Relaxed structures from a DFT study of COOH adsorbed on Ru(0001) precovered with 1.3 (EtCp) per nm²

They can include metastable forms and reference structures, such as a clean host or a free molecule. Learned potentials proposed many of the starting structures, and made any amorphous part.

A slab (C15H19O2Ru100), relaxed in rev-vdW-DF2 with the first 50 atoms held:
136
Lattice="13.5531 0 0 -6.7765 11.7373 0 0 0 25" pbc="T T F"
Ru 0 1.565 6
Ru 2.711 1.565 6
Ru 5.421 1.565 6
Ru 8.132 1.565 6
Ru 10.842 1.565 6
Ru -1.355 3.912 6
Ru 1.355 3.912 6
Ru 4.066 3.912 6
Ru 6.777 3.912 6
Ru 9.487 3.912 6
Ru -2.711 6.26 6
Ru 0 6.26 6
Ru 2.711 6.26 6
Ru 5.421 6.26 6
Ru 8.132 6.26 6
Ru -4.066 8.607 6
Ru -1.355 8.607 6
Ru 1.355 8.607 6
Ru 4.066 8.607 6
Ru 6.776 8.607 6
Ru -5.421 10.955 6
Ru -2.711 10.955 6
Ru 0 10.955 6
Ru 2.711 10.955 6
Ru 5.421 10.955 6
Ru 1.355 0.782 8.138
Ru 4.066 0.782 8.138
Ru 6.777 0.782 8.138
Ru 9.487 0.782 8.138
Ru 12.198 0.782 8.138
Ru 0 3.13 8.138
Ru 2.711 3.13 8.138
Ru 5.421 3.13 8.138
Ru 8.132 3.13 8.138
Ru 10.843 3.13 8.138
Ru -1.355 5.477 8.138
Ru 1.355 5.477 8.138
Ru 4.066 5.477 8.138
Ru 6.777 5.477 8.138
Ru 9.487 5.477 8.138
Ru -2.711 7.825 8.138
Ru 0 7.825 8.138
Ru 2.711 7.825 8.138
Ru 5.421 7.825 8.138
Ru 8.132 7.825 8.138
Ru -4.066 10.172 8.138
Ru -1.355 10.172 8.138
Ru 1.355 10.172 8.138
Ru 4.066 10.172 8.138
Ru 6.777 10.172 8.138
Ru 2.703 6.261 10.236
Ru 0.003 1.566 10.272
Ru 2.705 1.566 10.279
Ru 5.43 1.569 10.273
Ru 8.127 1.559 10.252
Ru 10.84 1.575 10.274
Ru -1.358 3.913 10.284
Ru 1.357 3.91 10.276
Ru 4.067 3.913 10.275
Ru 6.777 3.91 10.264
Ru 9.486 3.908 10.274
Ru -2.712 6.274 10.286
Ru -0.003 6.258 10.279
Ru 5.416 6.259 10.272
Ru 8.138 6.264 10.271
Ru -4.064 8.608 10.271
Ru -1.362 8.61 10.263
Ru 1.363 8.615 10.266
Ru 4.071 8.609 10.266
Ru 6.774 8.611 10.284
Ru -5.426 10.962 10.285
Ru -2.712 10.957 10.271
Ru 0.005 10.961 10.275
Ru 2.718 10.957 10.288
Ru 5.425 10.953 10.275
Ru 1.348 0.793 12.343
Ru 4.065 0.811 12.327
Ru 6.791 0.821 12.34
Ru 9.489 0.772 12.335
Ru 12.204 0.782 12.34
Ru 0.013 3.132 12.342
Ru 2.709 3.098 12.332
Ru 5.422 3.096 12.334
Ru 10.88 3.107 12.334
Ru -1.332 5.443 12.319
Ru 1.333 5.44 12.333
Ru 6.771 5.487 12.307
Ru 8.134 7.842 12.326
Ru -4.106 10.2 12.331
Ru -1.368 10.204 12.345
Ru 1.39 10.21 12.331
Ru 4.064 10.212 12.333
Ru 6.787 10.194 12.332
Ru 8.157 3.139 12.424
Ru 4.062 5.455 12.376
Ru 9.484 5.469 12.359
Ru -2.694 7.838 12.428
Ru -0.005 7.821 12.355
Ru 2.735 7.832 12.354
Ru 5.449 7.822 12.429
C 8.578 3.85 14.276
O 9.162 4.965 14.448
C 3.107 6.308 14.429
C -0.199 9.154 14.411
C 4.423 5.696 14.498
C 5.388 6.823 14.498
H 8.457 7.644 14.536
C -0.472 7.735 14.485
C 3.217 7.762 14.466
C 4.662 8.065 14.518
C -1.454 9.888 14.476
C -1.943 7.588 14.575
C -2.53 8.892 14.605
H -4.328 10.101 14.629
H 0.756 9.611 14.694
H 2.209 5.768 14.753
H 5.544 3.889 14.877
H 6.393 6.712 14.913
H 5.051 8.989 14.948
H -2.425 6.696 14.981
H 0.202 7.026 14.967
H 2.495 8.369 15.019
H -1.524 10.861 14.969
H 7.854 2.353 15.132
H 3.807 3.759 15.165
C -3.84 9.29 15.23
C 4.672 4.432 15.294
O 8.26 3.201 15.417
C 8.717 8.175 15.483
H 7.785 8.57 15.912
H 9.12 7.4 16.152
H -3.599 9.793 16.188
C 4.915 4.712 16.783
H 5.824 5.313 16.933
H 4.067 5.258 17.224
H 5.041 3.771 17.337

A slab (C15H19O2Ru100), relaxed in rev-vdW-DF2 with the first 50 atoms held:
136
Lattice="13.5531 0 0 -6.7765 11.7373 0 0 0 25" pbc="T T F"
Ru 0 1.565 6
Ru 2.711 1.565 6
Ru 5.421 1.565 6
Ru 8.132 1.565 6
Ru 10.842 1.565 6
Ru -1.355 3.912 6
Ru 1.355 3.912 6
Ru 4.066 3.912 6
Ru 6.777 3.912 6
Ru 9.487 3.912 6
Ru -2.711 6.26 6
Ru 0 6.26 6
Ru 2.711 6.26 6
Ru 5.421 6.26 6
Ru 8.132 6.26 6
Ru -4.066 8.607 6
Ru -1.355 8.607 6
Ru 1.355 8.607 6
Ru 4.066 8.607 6
Ru 6.776 8.607 6
Ru -5.421 10.955 6
Ru -2.711 10.955 6
Ru 0 10.955 6
Ru 2.711 10.955 6
Ru 5.421 10.955 6
Ru 1.355 0.782 8.138
Ru 4.066 0.782 8.138
Ru 6.777 0.782 8.138
Ru 9.487 0.782 8.138
Ru 12.198 0.782 8.138
Ru 0 3.13 8.138
Ru 2.711 3.13 8.138
Ru 5.421 3.13 8.138
Ru 8.132 3.13 8.138
Ru 10.843 3.13 8.138
Ru -1.355 5.477 8.138
Ru 1.355 5.477 8.138
Ru 4.066 5.477 8.138
Ru 6.777 5.477 8.138
Ru 9.487 5.477 8.138
Ru -2.711 7.825 8.138
Ru 0 7.825 8.138
Ru 2.711 7.825 8.138
Ru 5.421 7.825 8.138
Ru 8.132 7.825 8.138
Ru -4.066 10.172 8.138
Ru -1.355 10.172 8.138
Ru 1.355 10.172 8.138
Ru 4.066 10.172 8.138
Ru 6.777 10.172 8.138
Ru 0 1.564 10.276
Ru 2.716 1.565 10.271
Ru 5.421 1.562 10.271
Ru 8.133 1.569 10.267
Ru 10.841 1.574 10.268
Ru -1.355 3.916 10.271
Ru 1.351 3.913 10.26
Ru 4.055 3.9 10.289
Ru 6.788 3.905 10.277
Ru 9.502 3.909 10.252
Ru -2.71 6.262 10.285
Ru -0.009 6.266 10.262
Ru 2.71 6.259 10.269
Ru 5.421 6.255 10.289
Ru 8.129 6.252 10.278
Ru -4.063 8.61 10.277
Ru -1.352 8.606 10.277
Ru 1.352 8.604 10.27
Ru 4.06 8.61 10.26
Ru 6.777 8.611 10.272
Ru -5.42 10.948 10.295
Ru -2.71 10.948 10.28
Ru -0.003 10.952 10.281
Ru 2.706 10.955 10.27
Ru 5.416 10.956 10.253
Ru 4.097 0.743 12.331
Ru 6.778 0.738 12.322
Ru 1.388 0.754 12.338
Ru 9.487 0.792 12.339
Ru 12.165 0.801 12.326
Ru -0.017 3.116 12.346
Ru 10.822 3.122 12.333
Ru -1.386 5.508 12.333
Ru 4.073 5.487 12.307
Ru 6.792 5.487 12.322
Ru 9.505 5.483 12.335
Ru -2.707 7.818 12.345
Ru 0.003 7.848 12.336
Ru 2.685 7.828 12.327
Ru 8.162 7.804 12.327
Ru -4.027 10.159 12.332
Ru -1.349 10.16 12.345
Ru 1.335 10.162 12.332
Ru 2.707 3.136 12.393
Ru 5.439 3.123 12.356
Ru 8.126 3.136 12.428
Ru 1.36 5.487 12.402
Ru 5.428 7.803 12.424
Ru 4.05 10.178 12.361
Ru 6.79 10.168 12.403
H 1.487 0.51 14.343
C 7.29 3.234 14.274
O 6.031 3.201 14.442
C 0.313 3.317 14.475
C 0.509 4.772 14.472
C 1.921 5.049 14.519
C 6.041 8.223 14.523
C 4.624 8.469 14.461
C 6.722 9.534 14.514
C 4.359 9.929 14.487
C 5.699 10.55 14.457
H 9.378 0.549 14.585
C 1.646 2.71 14.564
C 2.63 3.751 14.555
H 3.989 1.121 14.705
H -0.256 5.468 14.822
H 5.862 11.573 14.808
H 3.885 7.767 14.858
H -0.538 2.871 14.997
H 3.636 3.638 14.962
H 2.335 5.949 14.976
H 6.482 7.335 14.978
H 7.699 9.687 14.978
C 1.841 1.311 15.076
H 8.945 3.395 15.126
H 2.348 9.893 15.233
O 8.008 3.343 15.412
C 9.827 0.173 15.533
C 3.251 0.957 15.519
C 3.297 10.411 15.466
H 10.748 0.749 15.713
H -3.456 11.637 15.811
H 1.127 1.16 15.911
H 9.105 0.418 16.326
H 3.571 1.583 16.365
H 3.6 10.062 16.474

A slab (C15H19O2Ru100), relaxed in rev-vdW-DF2 with the first 50 atoms held:
136
Lattice="13.5531 0 0 -6.7765 11.7373 0 0 0 25" pbc="T T F"
Ru 0 1.565 6
Ru 2.711 1.565 6
Ru 5.421 1.565 6
Ru 8.132 1.565 6
Ru 10.842 1.565 6
Ru -1.355 3.912 6
Ru 1.355 3.912 6
Ru 4.066 3.912 6
Ru 6.777 3.912 6
Ru 9.487 3.912 6
Ru -2.711 6.26 6
Ru 0 6.26 6
Ru 2.711 6.26 6
Ru 5.421 6.26 6
Ru 8.132 6.26 6
Ru -4.066 8.607 6
Ru -1.355 8.607 6
Ru 1.355 8.607 6
Ru 4.066 8.607 6
Ru 6.776 8.607 6
Ru -5.421 10.955 6
Ru -2.711 10.955 6
Ru 0 10.955 6
Ru 2.711 10.955 6
Ru 5.421 10.955 6
Ru 1.355 0.782 8.138
Ru 4.066 0.782 8.138
Ru 6.777 0.782 8.138
Ru 9.487 0.782 8.138
Ru 12.198 0.782 8.138
Ru 0 3.13 8.138
Ru 2.711 3.13 8.138
Ru 5.421 3.13 8.138
Ru 8.132 3.13 8.138
Ru 10.843 3.13 8.138
Ru -1.355 5.477 8.138
Ru 1.355 5.477 8.138
Ru 4.066 5.477 8.138
Ru 6.777 5.477 8.138
Ru 9.487 5.477 8.138
Ru -2.711 7.825 8.138
Ru 0 7.825 8.138
Ru 2.711 7.825 8.138
Ru 5.421 7.825 8.138
Ru 8.132 7.825 8.138
Ru -4.066 10.172 8.138
Ru -1.355 10.172 8.138
Ru 1.355 10.172 8.138
Ru 4.066 10.172 8.138
Ru 6.777 10.172 8.138
Ru 9.498 3.911 10.246
Ru 0.001 1.562 10.288
Ru 2.711 1.56 10.268
Ru 5.412 1.568 10.283
Ru 8.128 1.574 10.256
Ru 10.836 1.567 10.262
Ru -1.356 3.916 10.275
Ru 1.353 3.913 10.262
Ru 4.055 3.905 10.289
Ru 6.782 3.912 10.274
Ru -2.717 6.265 10.286
Ru -0.009 6.267 10.267
Ru 2.708 6.254 10.288
Ru 5.42 6.258 10.286
Ru 8.131 6.255 10.27
Ru -4.063 8.61 10.273
Ru -1.354 8.608 10.268
Ru 1.354 8.605 10.268
Ru 4.07 8.613 10.273
Ru 6.776 8.613 10.269
Ru -5.423 10.947 10.29
Ru 5.414 10.944 10.276
Ru -2.715 10.952 10.28
Ru -0.004 10.956 10.273
Ru 2.712 10.957 10.264
Ru 4.093 0.744 12.332
Ru 6.75 0.772 12.315
Ru 12.201 0.776 12.313
Ru -0.022 3.111 12.343
Ru 10.81 3.142 12.326
Ru -1.394 5.51 12.337
Ru 4.091 5.501 12.316
Ru 6.781 5.521 12.329
Ru 9.505 5.486 12.333
Ru -2.704 7.822 12.343
Ru -0.03 7.834 12.329
Ru 2.73 7.796 12.332
Ru 5.456 7.814 12.335
Ru 8.136 7.826 12.337
Ru 1.347 10.149 12.346
Ru -4.056 10.15 12.337
Ru -1.377 10.156 12.332
Ru 6.79 10.159 12.334
Ru 1.363 0.729 12.351
Ru 9.498 0.792 12.392
Ru 2.704 3.132 12.397
Ru 5.434 3.128 12.363
Ru 8.111 3.175 12.412
Ru 1.359 5.481 12.396
Ru 4.071 10.181 12.436
C 7.29 3.326 14.26
C 8.525 0.023 14.44
H 1.512 0.457 14.398
C 9.907 0.432 14.52
C 0.257 3.194 14.477
O 6.045 3.171 14.452
C 0.375 4.649 14.451
C 1.771 5.007 14.512
H 2.986 7.645 14.465
C 1.681 10.301 14.469
C 1.619 2.655 14.574
C 2.545 3.747 14.562
C 3.064 9.81 14.592
C 3.945 10.936 14.591
H 4.016 1.148 14.666
H 5.461 8.256 14.744
H 7.691 0.653 14.763
H -0.434 5.312 14.772
H 10.225 1.363 14.991
H -0.58 2.699 14.977
H 3.554 3.688 14.976
H 2.117 5.91 15.014
H 0.863 9.788 14.983
H 4.949 10.918 15.016
C 1.875 1.273 15.103
H 8.922 3.739 15.075
C 3.327 8.45 15.177
O 8.008 3.553 15.384
C 3.308 0.967 15.504
C 4.757 8.151 15.595
H -3.361 11.652 15.802
H 1.197 1.121 15.966
H 4.852 7.122 15.972
H 2.644 8.327 16.041
H 3.639 1.61 16.334
H 5.095 8.843 16.382

A slab (C15H19O2Ru100), relaxed in rev-vdW-DF2 with the first 50 atoms held:
136
Lattice="13.5531 0 0 -6.7765 11.7373 0 0 0 25" pbc="T T F"
Ru 0 1.565 6
Ru 2.711 1.565 6
Ru 5.421 1.565 6
Ru 8.132 1.565 6
Ru 10.842 1.565 6
Ru -1.355 3.912 6
Ru 1.355 3.912 6
Ru 4.066 3.912 6
Ru 6.777 3.912 6
Ru 9.487 3.912 6
Ru -2.711 6.26 6
Ru 0 6.26 6
Ru 2.711 6.26 6
Ru 5.421 6.26 6
Ru 8.132 6.26 6
Ru -4.066 8.607 6
Ru -1.355 8.607 6
Ru 1.355 8.607 6
Ru 4.066 8.607 6
Ru 6.776 8.607 6
Ru -5.421 10.955 6
Ru -2.711 10.955 6
Ru 0 10.955 6
Ru 2.711 10.955 6
Ru 5.421 10.955 6
Ru 1.355 0.782 8.138
Ru 4.066 0.782 8.138
Ru 6.777 0.782 8.138
Ru 9.487 0.782 8.138
Ru 12.198 0.782 8.138
Ru 0 3.13 8.138
Ru 2.711 3.13 8.138
Ru 5.421 3.13 8.138
Ru 8.132 3.13 8.138
Ru 10.843 3.13 8.138
Ru -1.355 5.477 8.138
Ru 1.355 5.477 8.138
Ru 4.066 5.477 8.138
Ru 6.777 5.477 8.138
Ru 9.487 5.477 8.138
Ru -2.711 7.825 8.138
Ru 0 7.825 8.138
Ru 2.711 7.825 8.138
Ru 5.421 7.825 8.138
Ru 8.132 7.825 8.138
Ru -4.066 10.172 8.138
Ru -1.355 10.172 8.138
Ru 1.355 10.172 8.138
Ru 4.066 10.172 8.138
Ru 6.777 10.172 8.138
Ru 0.002 1.567 10.273
Ru 2.713 1.568 10.286
Ru 5.426 1.567 10.269
Ru 8.124 1.557 10.262
Ru 10.847 1.57 10.272
Ru -1.356 3.911 10.28
Ru 1.361 3.913 10.281
Ru 4.069 3.913 10.275
Ru 6.774 3.912 10.259
Ru 9.479 3.91 10.277
Ru 0.002 6.248 10.262
Ru -2.708 6.268 10.281
Ru 2.706 6.26 10.268
Ru 5.42 6.258 10.288
Ru 8.137 6.261 10.272
Ru -4.067 8.614 10.267
Ru -1.351 8.613 10.259
Ru 1.358 8.603 10.26
Ru 4.064 8.6 10.267
Ru 6.776 8.606 10.272
Ru -5.426 10.963 10.29
Ru -2.704 10.962 10.275
Ru -0.013 10.952 10.285
Ru 2.716 10.954 10.28
Ru 5.422 10.958 10.265
Ru 1.388 0.825 12.336
Ru 4.086 0.82 12.338
Ru 6.784 0.808 12.341
Ru 9.455 0.793 12.316
Ru 2.728 3.14 12.338
Ru 5.418 3.13 12.341
Ru 10.868 3.131 12.32
Ru 0.007 3.16 12.338
Ru -1.318 5.444 12.328
Ru 1.388 5.459 12.333
Ru 4.06 5.482 12.344
Ru 6.748 5.502 12.324
Ru -2.727 7.834 12.334
Ru 2.705 7.795 12.324
Ru 5.415 7.781 12.336
Ru 8.113 7.814 12.324
Ru -4.076 10.203 12.339
Ru 1.371 10.192 12.312
Ru 12.191 0.786 12.444
Ru 8.144 3.147 12.42
Ru 9.483 5.47 12.36
Ru 0.024 7.824 12.383
Ru -1.334 10.176 12.418
Ru 4.046 10.17 12.385
Ru 6.784 10.173 12.351
C 8.601 3.842 14.273
O 9.25 4.919 14.443
C -1.127 7.312 14.426
C 5.15 9.718 14.448
H -4.151 10.476 14.4
C -2.455 7.925 14.468
C -0.127 8.349 14.51
C 6.441 10.406 14.468
C 4.094 10.694 14.516
C 12.931 0.115 14.591
C 11.511 0.289 14.581
H 1.319 1.082 14.623
C -2.252 9.371 14.591
C -0.846 9.639 14.577
H -0.407 2.977 14.697
H -0.951 6.276 14.736
H 5.034 8.675 14.757
H 4.424 0.47 14.888
H 11.004 1.158 15.002
H -3.296 7.419 14.95
H 0.849 8.198 14.974
H 7.279 9.966 15.018
H -0.402 10.532 15.018
H 3.119 10.497 14.963
H 7.755 2.409 15.119
C -3.321 10.27 15.148
C 0.39 1.017 15.249
O 8.265 3.196 15.41
C -0.07 2.422 15.599
C -2.83 11.606 15.686
H -3.851 9.703 15.937
H 0.749 3.001 16.049
H 3.117 0.459 16.096
H 0.726 0.501 16.172
H -0.918 2.408 16.301
H -2.087 11.457 16.485
